Relaxed structures from a DFT study of one added water molecule (whole or as two hydroxyls) in amorphous In-Zn oxide (In:Zn = 1:2)

They can include metastable forms and reference structures, such as a clean host or a free molecule. Learned potentials proposed many of the starting structures, and made any amorphous part.

A periodic cell (H2In24O85Zn48), relaxed in r2SCAN:
159
Lattice="12.6061 0 0 0 12.6061 0 0 0 12.6061" pbc="T T T"
O 4.701 4.514 0.153
O 12.513 8.339 0.333
Zn 4.368 12.302 0.325
Zn 4.914 8.307 0.373
In 7.962 10.002 0.415
O 10.153 10.298 0.537
Zn 1.199 11.95 0.518
O 9.517 5.063 0.59
Zn 11.637 6.635 0.616
O 5.855 9.955 0.592
O 12.49 4.94 0.927
In 11.788 1.558 0.956
Zn 8.091 3.794 0.955
O 4.183 1.7 1.167
Zn 2.507 2.689 1.227
In 8.57 6.838 1.402
Zn 8.671 0.618 1.518
O 1.17 1.244 1.665
O 7.433 2.173 1.791
O 7.106 5.359 1.791
O 1.935 7.173 1.778
O 0.711 10.673 1.897
Zn 11.306 10.953 2.035
O 7.782 11.511 1.99
O 10.605 0.181 2.133
O 10.623 2.811 2.137
In 4.988 5.129 2.1
Zn 1.396 5.317 2.13
Zn 0.684 8.726 2.104
O 4.927 7.304 2.24
O 4.072 11.811 2.216
Zn 5.82 10.917 2.299
O 10.529 6.793 2.372
O 2.933 4.217 2.476
O 7.984 8.599 2.451
In 10.956 4.725 2.634
Zn 2.42 11.101 2.849
Zn 4.346 1.015 2.962
Zn 3.208 7.59 3.194
Zn 8.658 10.33 3.32
H 7.385 5.68 3.36
Zn 1.312 1.131 3.622
Zn 10.698 1.497 3.62
O 10.619 9.971 3.605
O 0.188 4.95 3.695
In 6.39 8.037 3.695
In 6.919 2.354 3.796
Zn 10.94 8.036 3.778
O 2.945 9.438 3.752
O 5.339 4.089 3.912
O 0.312 8.239 4.011
O 5.996 10.126 4.048
O 7.462 6.191 4.219
O 3.055 1.816 4.272
O 5.668 0.773 4.366
O 8.945 1.65 4.39
O 1.355 11.82 4.432
O 12.355 1.793 4.582
O 2.822 6.257 4.644
In 3.252 4.03 4.679
Zn 0.865 6.508 4.735
O 10.265 4.528 4.873
In 1.298 9.769 5.136
Zn 4.319 9.666 5.19
O 8.597 10.815 5.217
Zn 6.27 11.666 5.293
Zn 9.056 0.137 5.524
In 12.324 3.781 5.481
O 5.302 7.863 5.481
O 7.262 3.257 5.641
O 10.397 7.88 5.68
Zn 0.107 0.071 5.807
Zn 9.246 3.148 5.771
In 6.348 5.101 5.788
Zn 9.362 6.138 5.774
In 10.503 10.121 5.788
In 3.73 0.745 5.976
O 1.749 3.67 6.149
O 4.407 11.392 6.16
O 10.845 12.54 6.32
O 0.147 5.844 6.425
O 2.669 8.857 6.429
O 4.388 4.85 6.521
In 3.72 6.936 6.512
O 7.402 0.025 6.631
O 12.447 10.269 6.557
O 7.664 6.424 6.793
O 1.774 0.523 6.873
Zn 11.49 7.12 7.176
Zn 6.779 8.114 7.332
Zn 8.065 10.902 7.288
In 6.961 1.906 7.366
O 11.945 2.789 7.435
O 6.462 9.955 7.431
O 4.795 1.764 7.461
O 9.11 2.42 7.556
Zn 1.256 2.227 7.718
O 10.175 5.742 7.723
Zn 10.61 1.184 7.854
In 1.386 5.084 7.943
O 9.837 10.288 7.864
Zn 4.756 10.567 7.987
O 6.525 3.924 8.211
O 5.356 7.025 8.204
Zn 1.911 8.712 8.223
H 5.753 6.151 8.334
O 2.569 6.756 8.318
In 4.46 3.7 8.492
Zn 10.894 4.1 8.497
Zn 2.142 12.18 8.531
Zn 8.579 6.346 8.57
O 12.534 8.057 8.571
In 11.914 10.109 8.641
O 2.4 3.498 8.808
O 8.06 8.173 9.103
O 3.778 9.174 9.085
O 1.324 10.507 9.197
O 3.993 11.87 9.254
O 1.403 1.085 9.524
O 7.107 1.347 9.514
O 12.486 4.898 9.479
Zn 9.006 9.722 9.598
O 10.769 0.507 9.726
Zn 5.151 0.726 9.727
In 7.749 3.447 9.786
Zn 12.494 6.817 10.047
In 4.101 7.297 9.968
O 9.793 3.704 10.127
O 4.456 5.219 10.104
O 7.9 5.655 10.305
Zn 2.561 2.263 10.441
O 4.47 2.425 10.394
O 10.86 9.915 10.419
Zn 12.521 0.885 10.575
In 3.036 10.375 10.627
Zn 7.458 7.611 10.821
Zn 10.09 2.015 10.935
Zn 7.542 0.143 11.036
O 8.277 10.933 11.013
Zn 9.63 5.373 11.262
O 1.579 6.097 11.258
O 11.032 6.723 11.314
Zn 6.035 5.29 11.434
In 0.259 4.342 11.526
Zn 3.179 4.863 11.535
O 5.707 7.254 11.513
In 10.319 11.681 11.502
O 11.871 2.509 11.683
O 3.27 8.524 11.741
O 5.767 0.364 11.793
O 7.106 3.551 11.793
O 2.056 3.315 12.005
Zn 10.755 8.722 11.998
O 9.14 0.807 12.135
O 2.741 11.767 12.065
O 12.174 12.464 12.208
In 5.453 2.427 12.325
O 8.653 8.091 12.3
Zn 1.721 7.612 12.462

A periodic cell (H2In24O85Zn48), relaxed in HSE06:
159
Lattice="12.6061 0 0 0 12.6061 0 0 0 12.6061" pbc="T T T"
O 4.694 4.522 0.149
O 12.51 8.327 0.339
Zn 4.329 12.332 0.315
Zn 4.921 8.306 0.35
In 7.98 9.999 0.417
O 10.159 10.308 0.527
Zn 1.177 11.914 0.49
O 9.502 5.064 0.606
Zn 11.622 6.627 0.613
O 5.888 9.927 0.599
O 12.496 4.946 0.929
In 11.81 1.555 0.965
Zn 8.058 3.805 0.955
O 4.187 1.713 1.151
Zn 2.508 2.696 1.22
In 8.569 6.833 1.422
Zn 8.682 0.61 1.524
O 1.177 1.25 1.67
O 7.479 2.18 1.831
O 7.089 5.372 1.782
O 1.939 7.182 1.781
O 0.715 10.672 1.896
Zn 11.297 10.958 2.046
O 7.8 11.496 1.984
O 10.623 0.196 2.135
O 10.679 2.825 2.144
In 4.984 5.126 2.094
Zn 1.395 5.331 2.143
Zn 0.687 8.725 2.108
O 4.92 7.292 2.239
O 4.076 11.817 2.204
Zn 5.826 10.912 2.285
O 10.524 6.778 2.381
O 2.931 4.221 2.476
O 7.984 8.575 2.478
In 10.972 4.729 2.642
Zn 2.425 11.1 2.854
Zn 4.349 1.02 2.953
Zn 3.209 7.593 3.199
H 7.331 5.688 3.342
Zn 8.645 10.309 3.336
Zn 1.317 1.139 3.626
Zn 10.707 1.517 3.618
O 10.617 9.962 3.611
O 0.183 4.962 3.705
In 6.369 8.039 3.687
In 6.946 2.344 3.811
Zn 10.944 8.031 3.783
O 2.939 9.442 3.756
O 5.329 4.083 3.896
O 0.316 8.238 4.016
O 6.009 10.13 4.04
O 7.404 6.19 4.2
O 5.686 0.782 4.335
O 3.068 1.809 4.28
O 8.966 1.646 4.412
O 1.343 11.81 4.435
O 12.366 1.805 4.591
O 2.824 6.254 4.646
In 3.261 4.035 4.67
Zn 0.871 6.509 4.753
O 10.278 4.523 4.893
In 1.292 9.768 5.134
Zn 4.321 9.678 5.182
O 8.624 10.816 5.228
Zn 6.261 11.692 5.275
In 12.335 3.789 5.483
O 5.282 7.881 5.465
Zn 9.083 0.137 5.551
O 7.261 3.263 5.639
O 10.405 7.869 5.687
Zn 0.113 0.087 5.801
Zn 9.246 3.143 5.78
In 6.348 5.101 5.758
Zn 9.386 6.128 5.814
In 10.504 10.097 5.793
In 3.729 0.751 5.982
O 1.758 3.688 6.127
O 4.411 11.406 6.152
O 10.868 12.541 6.348
O 0.151 5.838 6.441
O 2.653 8.852 6.417
O 4.411 4.863 6.512
In 3.723 6.942 6.499
O 7.404 0.035 6.619
O 12.435 10.222 6.557
O 7.659 6.411 6.781
O 1.786 0.53 6.872
Zn 11.497 7.115 7.193
Zn 8.061 10.902 7.261
O 4.806 1.779 7.431
In 6.968 1.907 7.369
O 11.949 2.811 7.43
Zn 6.787 8.111 7.354
O 6.471 9.952 7.463
O 9.103 2.414 7.563
Zn 1.256 2.234 7.702
O 10.172 5.749 7.75
Zn 10.61 1.193 7.866
In 1.39 5.086 7.944
O 9.84 10.279 7.862
Zn 4.761 10.57 7.984
O 6.529 3.903 8.234
O 5.351 7.023 8.189
Zn 1.907 8.702 8.21
H 5.734 6.146 8.307
O 2.576 6.746 8.296
In 4.47 3.703 8.472
Zn 10.902 4.108 8.518
Zn 2.131 12.19 8.542
Zn 8.553 6.331 8.575
O 12.536 8.049 8.592
In 11.912 10.088 8.636
O 2.416 3.504 8.77
O 8.067 8.164 9.118
O 3.767 9.168 9.076
O 1.312 10.508 9.19
O 3.985 11.865 9.251
O 1.387 1.099 9.519
O 7.106 1.337 9.512
O 12.507 4.884 9.495
Zn 9.008 9.724 9.594
O 10.764 0.518 9.741
Zn 5.151 0.719 9.732
In 7.744 3.426 9.798
In 4.114 7.304 9.948
O 9.776 3.695 10.136
O 4.442 5.228 10.087
Zn 12.492 6.801 10.066
O 7.888 5.642 10.317
Zn 2.55 2.289 10.41
O 4.46 2.428 10.367
O 10.866 9.933 10.413
Zn 12.511 0.896 10.578
In 3.023 10.363 10.605
Zn 7.474 7.602 10.84
Zn 10.098 2.015 10.957
O 8.281 10.928 11.021
Zn 7.533 0.139 11.05
Zn 9.615 5.365 11.28
O 1.565 6.095 11.271
O 11.017 6.721 11.319
Zn 6.022 5.292 11.415
In 0.266 4.34 11.544
Zn 3.175 4.876 11.525
O 5.699 7.258 11.484
In 10.313 11.687 11.5
O 11.875 2.517 11.705
O 3.267 8.522 11.717
O 5.747 0.378 11.785
O 7.082 3.535 11.79
O 2.06 3.319 11.991
Zn 10.773 8.738 11.994
O 9.134 0.796 12.136
O 2.73 11.731 12.052
O 12.163 12.471 12.206
In 5.414 2.44 12.286
O 8.65 8.085 12.329
Zn 1.726 7.613 12.466

A periodic cell (H2In24O85Zn48), relaxed in r2SCAN:
159
Lattice="12.6061 0 0 0 12.6061 0 0 0 12.6061" pbc="T T T"
O 4.801 4.523 0.036
Zn 4.906 8.308 0.209
Zn 1.196 11.585 0.245
O 12.553 8.4 0.28
Zn 4.118 12.585 0.282
In 8.057 10.03 0.37
O 10.207 10.318 0.479
O 9.561 5.06 0.556
Zn 11.74 6.668 0.553
O 12.527 4.937 0.846
Zn 8.108 3.82 0.926
In 11.919 1.512 0.961
O 4.243 1.806 1.113
Zn 2.529 2.758 1.178
O 6.16 9.454 1.169
Zn 8.746 0.661 1.508
In 8.646 6.793 1.504
O 1.257 1.348 1.683
O 1.861 7.157 1.742
O 7.526 2.19 1.791
O 7.169 5.369 1.838
O 0.755 10.679 1.84
O 7.872 11.505 1.939
In 5.068 5.064 2.028
O 4.813 7.186 2.043
Zn 11.338 10.964 2.007
O 10.656 0.183 2.119
O 10.685 2.777 2.086
Zn 1.42 5.299 2.08
Zn 0.694 8.73 2.082
O 4.113 11.903 2.128
Zn 5.902 11.175 2.22
O 10.663 6.771 2.33
O 2.965 4.241 2.412
In 11.03 4.695 2.515
Zn 2.471 11.143 2.779
Zn 4.428 1.133 2.931
O 8.25 8.336 2.898
Zn 3.188 7.555 3.091
In 6.21 8.33 3.154
Zn 8.681 10.26 3.34
Zn 1.338 1.136 3.598
Zn 10.704 1.516 3.602
O 0.217 4.915 3.644
O 3.003 9.441 3.629
O 10.692 9.978 3.566
O 5.321 3.889 3.719
Zn 10.978 8.042 3.732
In 6.956 2.491 3.784
O 0.372 8.256 3.997
O 6.072 10.313 3.96
O 3.084 1.798 4.243
O 5.739 0.849 4.34
O 8.975 1.701 4.44
O 1.418 11.813 4.383
O 2.825 6.218 4.55
O 12.371 1.755 4.569
In 3.32 3.984 4.606
Zn 0.863 6.489 4.673
O 10.332 4.499 4.86
Zn 4.397 9.724 5.023
O 5.362 7.886 5.064
In 1.398 9.771 5.093
O 8.717 10.821 5.203
Zn 6.31 11.759 5.26
In 12.371 3.746 5.428
Zn 9.127 0.135 5.504
O 7.287 3.377 5.666
O 10.572 7.901 5.672
Zn 0.145 0.036 5.79
Zn 9.265 3.185 5.8
Zn 9.671 6.104 5.78
In 10.618 10.12 5.752
In 3.729 0.735 5.938
O 1.773 3.631 6.101
O 4.436 11.402 6.066
In 3.807 6.919 6.28
O 4.345 4.672 6.442
O 0.173 5.823 6.38
O 7.888 6.534 6.423
O 2.806 8.879 6.358
O 10.887 12.573 6.353
In 6.394 5.093 6.476
O 12.556 10.334 6.523
O 7.475 12.591 6.633
Zn 6.697 8.114 6.685
O 1.801 0.51 6.847
Zn 11.621 7.154 7.196
O 6.497 9.886 7.248
Zn 8.132 10.79 7.197
In 7.019 1.87 7.297
O 11.944 2.818 7.419
O 4.852 1.683 7.464
O 9.102 2.492 7.626
O 5.514 6.844 7.618
Zn 1.243 2.204 7.693
In 1.48 5.067 7.846
O 10.216 5.83 7.765
O 9.928 10.238 7.818
Zn 4.772 10.477 7.823
Zn 10.639 1.234 7.857
O 2.707 6.71 8.147
O 6.531 3.856 8.221
Zn 2.061 8.663 8.186
In 4.431 3.622 8.465
Zn 10.988 4.183 8.499
Zn 8.607 6.599 8.459
Zn 2.175 12.137 8.501
O 0.062 8.059 8.559
In 12.041 10.101 8.612
O 2.391 3.457 8.792
O 3.924 9.069 9.025
O 4.06 11.822 9.084
O 8.04 8.263 9.189
O 1.461 10.439 9.158
Zn 5.166 0.736 9.426
O 12.593 4.938 9.434
In 4.544 7.144 9.442
O 1.423 1.054 9.466
O 7.121 1.345 9.474
Zn 9.108 9.742 9.557
O 10.788 0.556 9.728
In 7.914 3.441 9.691
O 4.538 5.143 9.994
O 9.926 3.747 10.141
Zn 0.011 6.838 10.058
O 7.968 5.663 10.194
O 4.486 2.308 10.339
Zn 2.567 2.212 10.436
O 10.935 9.961 10.374
H 6.157 10.236 10.415
Zn 12.57 0.87 10.553
In 3.296 10.348 10.585
Zn 7.567 7.577 10.895
Zn 7.606 0.254 11.02
Zn 10.184 2.072 10.989
O 8.3 10.966 10.993
O 5.547 10.412 11.145
Zn 9.677 5.429 11.234
O 1.629 6.145 11.25
Zn 6.121 5.276 11.321
O 11.074 6.786 11.26
O 5.7 7.267 11.304
H 5.731 11.367 11.433
In 10.35 11.72 11.446
In 0.342 4.335 11.466
Zn 3.252 4.968 11.467
O 11.988 2.484 11.684
O 7.202 3.518 11.698
O 2.707 11.919 11.823
O 5.843 0.266 11.909
O 2.158 3.368 11.934
Zn 10.825 8.749 11.952
O 3.228 8.84 12.026
O 9.188 0.838 12.116
In 5.521 2.425 12.208
O 12.214 12.428 12.173
Zn 1.798 7.678 12.428
O 8.68 8.071 12.405

A periodic cell (H2In24O85Zn48), relaxed in HSE06:
159
Lattice="12.6061 0 0 0 12.6061 0 0 0 12.6061" pbc="T T T"
O 4.794 4.529 0.033
Zn 4.911 8.316 0.194
Zn 1.166 11.515 0.192
O 12.556 8.393 0.288
Zn 4.099 12.582 0.273
In 8.071 10.029 0.37
Zn 11.721 6.669 0.55
O 10.213 10.326 0.468
O 9.554 5.061 0.565
O 12.537 4.953 0.846
Zn 8.084 3.825 0.92
In 11.945 1.508 0.973
O 4.245 1.806 1.091
Zn 2.541 2.774 1.174
O 6.172 9.449 1.161
Zn 8.757 0.654 1.519
In 8.641 6.788 1.511
O 1.259 1.395 1.715
O 7.569 2.199 1.825
O 7.156 5.383 1.813
O 1.871 7.165 1.751
O 0.759 10.675 1.83
O 7.883 11.487 1.932
In 5.071 5.064 2.022
Zn 11.332 10.97 2.017
O 10.676 0.196 2.122
O 10.732 2.788 2.089
Zn 1.422 5.314 2.099
O 4.82 7.18 2.052
Zn 0.707 8.73 2.091
O 4.114 11.905 2.118
Zn 5.904 11.162 2.218
O 10.651 6.758 2.334
O 2.969 4.252 2.42
In 11.048 4.699 2.505
Zn 2.467 11.146 2.779
Zn 4.426 1.133 2.921
O 8.232 8.311 2.911
Zn 3.198 7.557 3.1
In 6.204 8.33 3.143
Zn 8.671 10.237 3.351
Zn 1.347 1.162 3.623
Zn 10.712 1.54 3.6
O 2.995 9.448 3.632
O 10.687 9.964 3.565
O 5.324 3.877 3.694
O 0.206 4.93 3.651
Zn 10.986 8.032 3.734
In 6.966 2.485 3.791
O 0.377 8.255 4.006
O 6.081 10.304 3.957
O 5.767 0.842 4.292
O 3.108 1.793 4.267
O 1.406 11.807 4.387
O 8.99 1.689 4.452
O 12.375 1.769 4.587
In 3.337 3.985 4.603
O 2.832 6.216 4.558
Zn 0.873 6.488 4.691
O 10.341 4.49 4.883
O 5.35 7.888 5.05
Zn 4.395 9.73 5.015
In 1.394 9.772 5.091
O 8.74 10.819 5.208
Zn 6.303 11.78 5.242
In 12.373 3.758 5.431
Zn 9.151 0.132 5.532
O 7.279 3.365 5.668
O 10.571 7.884 5.671
Zn 0.143 0.043 5.787
Zn 9.261 3.171 5.8
Zn 9.668 6.094 5.8
In 10.613 10.084 5.753
In 3.723 0.731 5.958
O 1.774 3.651 6.08
O 4.443 11.413 6.057
In 3.808 6.92 6.273
O 2.797 8.874 6.346
O 4.363 4.666 6.429
O 0.175 5.821 6.394
O 7.876 6.513 6.433
O 10.903 12.581 6.386
In 6.399 5.076 6.485
O 12.539 10.296 6.514
O 7.476 12.593 6.625
Zn 6.676 8.102 6.658
O 1.807 0.511 6.853
Zn 11.618 7.146 7.205
Zn 8.125 10.782 7.174
In 7.027 1.863 7.305
O 6.501 9.865 7.262
O 11.948 2.839 7.421
O 4.864 1.686 7.451
O 9.093 2.49 7.631
O 5.502 6.835 7.604
Zn 1.238 2.207 7.681
In 1.478 5.066 7.842
O 10.212 5.837 7.785
O 9.931 10.224 7.812
Zn 4.782 10.479 7.822
Zn 10.638 1.249 7.873
O 2.708 6.698 8.126
O 6.532 3.85 8.225
Zn 2.058 8.658 8.174
In 4.437 3.622 8.448
Zn 10.99 4.193 8.518
Zn 8.594 6.598 8.47
Zn 2.167 12.145 8.525
O 0.059 8.053 8.57
In 12.041 10.084 8.6
O 2.403 3.46 8.754
O 3.915 9.056 9.021
O 1.449 10.437 9.147
O 4.059 11.816 9.079
O 8.066 8.262 9.218
Zn 5.166 0.735 9.434
In 4.547 7.139 9.42
O 1.407 1.067 9.468
O 7.124 1.348 9.47
O 0.003 4.925 9.452
Zn 9.122 9.751 9.56
O 10.78 0.573 9.749
In 7.902 3.436 9.698
O 4.528 5.146 9.974
O 9.902 3.742 10.147
Zn 0.003 6.826 10.068
O 7.95 5.654 10.206
O 4.473 2.321 10.311
Zn 2.555 2.243 10.406
O 10.951 9.993 10.368
H 6.173 10.237 10.434
Zn 12.557 0.887 10.56
In 3.301 10.332 10.569
Zn 7.564 7.576 10.908
Zn 7.602 0.259 11.032
Zn 10.19 2.08 11.016
O 8.303 10.967 11.004
O 5.541 10.429 11.135
Zn 9.664 5.428 11.245
Zn 6.107 5.278 11.308
O 1.623 6.147 11.259
O 11.059 6.797 11.264
O 5.687 7.27 11.278
H 5.71 11.386 11.408
In 10.346 11.733 11.45
In 0.35 4.338 11.485
Zn 3.25 4.978 11.454
O 11.991 2.495 11.708
O 7.177 3.499 11.693
O 2.702 11.873 11.818
O 5.811 0.282 11.862
O 2.16 3.376 11.923
Zn 10.855 8.774 11.942
O 3.226 8.84 12.016
O 9.182 0.833 12.121
In 5.482 2.435 12.172
O 12.21 12.434 12.176
Zn 1.803 7.677 12.439
O 8.662 8.069 12.431
